Relaxed surfaces of SrSiNi2 (R-3m)

Miller indices refer to the conventional cell with roughly a = 4.0 Å, c = 15.4 Å. A slab's termination, or an adsorbate's site, needn't be the most stable one. Unless it was free, the lattice is the bulk crystal's, which may come from another functional.

A (0001) slab (12 Ni, 6 Si and 6 Sr atoms), relaxed in r2SCAN:
24
Lattice="4.0062 0 0 0 6.9389 0 0 0 31.1824" pbc="T T F"
Sr 0 0.012 7.972
Ni 2.003 5.815 9.96
Ni 0 2.299 10.071
Si 2.003 1.158 10.356
Si 0 4.643 10.35
Ni 2.003 3.486 10.539
Ni 0 6.937 10.766
Sr 0 2.334 12.966
Sr 2.003 5.764 12.968
Ni 2.003 1.157 15.243
Ni 0 4.628 15.248
Si 0 0 15.591
Si 2.003 3.469 15.591
Ni 0 2.311 15.935
Ni 2.003 5.781 15.939
Sr 2.003 1.175 18.215
Sr 0 4.605 18.216
Ni 0 0.002 20.417
Ni 2.003 3.453 20.643
Si 0 2.296 20.832
Si 2.003 5.781 20.826
Ni 0 4.64 21.111
Ni 2.003 1.124 21.222
Sr 0 6.927 23.21

A (0001) slab (6 Ni, 3 Si and 3 Sr atoms), relaxed in r2SCAN with the first 4 atoms held:
12
Lattice="4.0062 0 0 -2.0031 3.4694 0 0 0 28.8943" pbc="T T F"
Ni 0 2.313 12.961
Si 2.003 1.156 13.303
Ni 0 0 13.646
Sr 0 2.313 15.934
Ni 0 0 7.762
Si 0 2.313 8.053
Ni 2.003 1.156 8.347
Sr 0 0 10.646
Ni 2.003 1.156 18.203
Si 0 0 18.551
Ni 0 2.313 18.967
Sr 2.003 1.156 21.083

A (10-14) slab (12 Ni, 6 Si and 6 Sr atoms), relaxed in r2SCAN:
24
Lattice="4.0062 0 0 0 7.0053 0 0 0 29.7119" pbc="T T F"
Ni 0 2.635 7.912
Sr 2.003 0.081 8.181
Si 2.003 3.572 8.474
Ni 0 4.721 9.013
Ni 2.003 4.953 10.313
Sr 0 2.39 10.879
Si 0 5.99 10.943
Ni 2.003 6.965 11.595
Ni 0 0.207 12.927
Sr 2.003 4.711 13.523
Si 2.003 1.201 13.564
Ni 0 2.235 14.2
Ni 2.003 2.479 15.512
Si 0 3.514 16.148
Sr 0 0.003 16.189
Ni 2.003 4.507 16.785
Ni 0 4.754 18.117
Sr 2.003 2.324 18.833
Si 2.003 5.73 18.768
Ni 0 6.766 19.399
Ni 2.003 6.999 20.699
Si 0 1.142 21.238
Sr 0 4.634 21.531
Ni 2.003 2.079 21.8

A (10-17) slab (28 Ni, 14 Si and 14 Sr atoms), relaxed in r2SCAN:
56
Lattice="8.0123 0 0 -2.0031 9.6546 0 0 0 28.6335" pbc="T T F"
Sr 6.015 9.134 7.733
Ni 0.014 5.153 8.518
Ni 3.99 5.177 8.536
Si 1.999 6.248 8.805
Si 6.011 6.178 8.892
Ni -0.025 7.43 9.077
Ni 4.032 7.45 9.071
Sr 2.024 2.907 9.515
Sr 5.985 2.892 9.528
Ni 2.003 8.142 10.085
Ni 6.009 8.025 10.313
Si -0.006 9.258 10.493
Si 4.013 9.262 10.495
Ni 0.001 0.754 10.749
Ni 4.007 0.735 10.87
Sr 0.016 5.758 11.484
Sr 3.989 5.772 11.489
Ni 1.991 1.315 12.051
Ni 6.022 1.309 12.063
Si -0.001 2.432 12.427
Si 4.007 2.442 12.444
Ni 1.999 3.574 12.809
Ni 6.013 3.572 12.81
Sr 2.003 8.725 13.307
Sr 6.009 8.752 13.336
Ni -0.001 4.191 13.993
Ni 4.007 4.189 13.993
Si 2.006 5.351 14.323
Si 6.006 5.358 14.31
Ni 0.001 6.518 14.64
Ni 4.005 6.52 14.641
Sr 2.003 1.958 15.298
Sr 6.009 1.984 15.326
Ni 1.999 7.137 15.823
Ni 6.013 7.135 15.824
Si 0.001 8.278 16.206
Si 4.005 8.267 16.19
Ni 1.99 9.4 16.571
Ni 6.022 9.394 16.582
Sr 4.023 4.937 17.145
Sr -0.016 4.951 17.15
Ni 6.009 0.32 17.763
Ni 2.002 0.301 17.885
Si 3.999 1.447 18.139
Si 0.006 1.452 18.14
Ni 2.003 2.684 18.32
Ni 6.009 2.567 18.548
Sr 2.027 7.818 19.105
Sr 5.988 7.803 19.118
Ni 0.025 3.279 19.557
Ni 3.98 3.26 19.562
Si 2.001 4.532 19.741
Si 6.013 4.462 19.829
Ni 4.022 5.533 20.098
Ni -0.014 5.556 20.115
Sr 1.998 1.576 20.901
